Relaxed structures from a DFT study of a vacancy of Hf next to interstitial H in HfZrO4 (Pc)

They can include metastable forms and reference structures, such as a clean host or a free molecule. Learned potentials proposed many of the starting structures, and made any amorphous part.

A periodic cell (HHf23O96Zr24, charge -3), relaxed in r2SCAN:
144
Lattice="-5.2808 -10.1022 5.078 -5.2348 5.0511 -10.1561 5.2962 -5.0511 -10.1561" pbc="T T T"
Zr -0.076 -1.182 -17.791
O -1.487 -4.99 -16.613
O -1.377 0.161 -16.498
O -0.65 -2.114 -15.898
H -0.284 -2.951 -15.581
Hf -2.396 -6.181 -15.232
Hf -2.441 -1.171 -15.214
O -3.866 -5.269 -13.985
O -3.823 -0.188 -13.979
O -1.199 0.219 -13.982
O -1.308 -4.886 -13.942
O -4.549 -7.943 -13.408
O -1.89 -7.255 -13.427
O -4.537 -2.892 -13.428
O -1.943 -2.123 -13.375
O 0.715 -2.915 -13.006
Zr -0.119 -6.129 -12.783
Zr -2.742 -8.908 -12.69
Zr -5.377 -6.228 -12.693
Zr -2.724 -3.901 -12.745
Zr 2.446 -3.897 -12.715
Zr -0.139 -1.212 -12.669
Zr -2.751 1.181 -12.711
O -4.031 -10.247 -11.426
O -1.386 -9.921 -11.417
O 1.257 -5.269 -11.372
O -3.984 -5.234 -11.419
O 3.892 -4.858 -11.42
O -1.349 -4.831 -11.406
O -4.006 -0.19 -11.449
O -1.385 0.205 -11.408
O -5.945 -7.242 -10.853
O -0.691 -7.233 -10.864
O -5.942 -2.188 -10.886
O -3.321 2.197 -10.896
O -3.32 -7.9 -10.849
O -3.305 -2.86 -10.837
O -0.676 -2.135 -10.756
O 2.018 -2.925 -10.693
Hf -2.448 -11.31 -10.166
Hf -5.072 -8.938 -10.155
Hf 0.193 -8.913 -10.169
Hf -2.403 -6.215 -10.164
Hf 2.836 -6.217 -10.155
Hf 0.22 -3.857 -10.163
Hf -5.062 1.167 -10.187
Hf -5.034 -3.852 -10.142
Hf -2.442 -1.159 -10.138
O -3.839 -10.316 -8.892
O -1.188 -9.888 -8.882
O -3.806 -5.239 -8.886
O 1.451 -5.248 -8.869
O -6.43 -4.869 -8.894
O -1.176 -4.853 -8.89
O 4.092 -4.854 -8.892
O -3.853 -0.157 -8.941
O -6.459 0.212 -8.933
O -1.186 0.182 -8.886
O -7.177 -2.192 -8.386
O -4.563 2.19 -8.39
O -1.933 -12.277 -8.347
O -4.56 -7.948 -8.331
O 0.693 -7.934 -8.341
O -7.186 -7.207 -8.331
O -1.936 -7.211 -8.326
O 3.345 -7.203 -8.312
O -4.561 -2.88 -8.307
O 0.694 -2.902 -8.277
O -1.942 -2.151 -8.303
Zr -0.155 -11.284 -7.629
Zr -2.778 -8.934 -7.623
Zr 2.498 -8.936 -7.626
Zr -5.396 -6.231 -7.618
Zr -0.138 -6.228 -7.625
Zr 2.493 -3.869 -7.615
Zr -8.02 -3.848 -7.606
Zr -2.782 -3.848 -7.595
Zr -0.15 -1.171 -7.609
Zr -5.388 -1.11 -7.553
Zr -2.83 1.182 -7.539
O -3.841 -0.38 -6.444
O -4.022 -10.303 -6.322
O 1.181 -10.266 -6.348
O -1.417 -9.915 -6.336
O -4.03 -5.255 -6.332
O -9.291 -5.24 -6.335
O 1.227 -5.236 -6.33
O -6.657 -4.875 -6.336
O -1.394 -4.87 -6.345
O -1.321 0.239 -6.327
O -3.274 2.279 -5.914
O -0.694 -12.275 -5.772
O -3.338 -7.921 -5.782
O 1.937 -7.918 -5.771
O -5.958 -7.251 -5.797
O -0.707 -7.239 -5.791
O -8.601 -2.856 -5.792
O 1.946 -2.873 -5.761
O -5.958 -2.208 -5.772
O -0.703 -2.177 -5.788
O -3.294 -2.936 -5.705
Hf 0.195 -13.973 -5.094
Hf -2.447 -11.287 -5.061
Hf -5.09 -8.944 -5.07
Hf 0.169 -8.934 -5.087
Hf -7.698 -6.244 -5.072
Hf -2.453 -6.224 -5.087
Hf -5.072 -3.869 -5.054
Hf 0.172 -3.858 -5.085
Hf -2.48 -1.129 -5.084
O -3.837 -10.301 -3.802
O -1.217 -9.905 -3.81
O -3.834 -5.269 -3.806
O -9.086 -5.24 -3.816
O -6.461 -4.874 -3.811
O -1.202 -4.871 -3.831
O -1.184 0.179 -3.824
O -3.774 -0.299 -3.725
O -4.56 -7.951 -3.252
O -7.168 -7.239 -3.294
O -1.936 -7.226 -3.27
O 0.702 -2.882 -3.268
O -1.938 -12.246 -3.207
O -4.585 -2.902 -3.226
O -1.901 -2.199 -3.233
Zr -0.152 -6.239 -2.557
Zr -2.779 -8.927 -2.535
Zr -5.424 -6.248 -2.532
Zr -2.803 -3.855 -2.546
Zr -0.161 -1.176 -2.539
O -4.009 -10.306 -1.254
O -1.384 -9.907 -1.255
O -4.04 -5.235 -1.259
O -1.401 -4.867 -1.287
O -3.334 -7.916 -0.718
O -5.928 -7.208 -0.673
O -3.332 -2.879 -0.676
O -0.718 -2.176 -0.701
Hf -2.447 -11.27 0.001
Hf -5.083 -8.931 0
Hf -2.45 -6.219 -0.004
O -3.827 -10.281 1.267
O -3.855 -5.258 1.26
O -4.59 -7.942 1.837
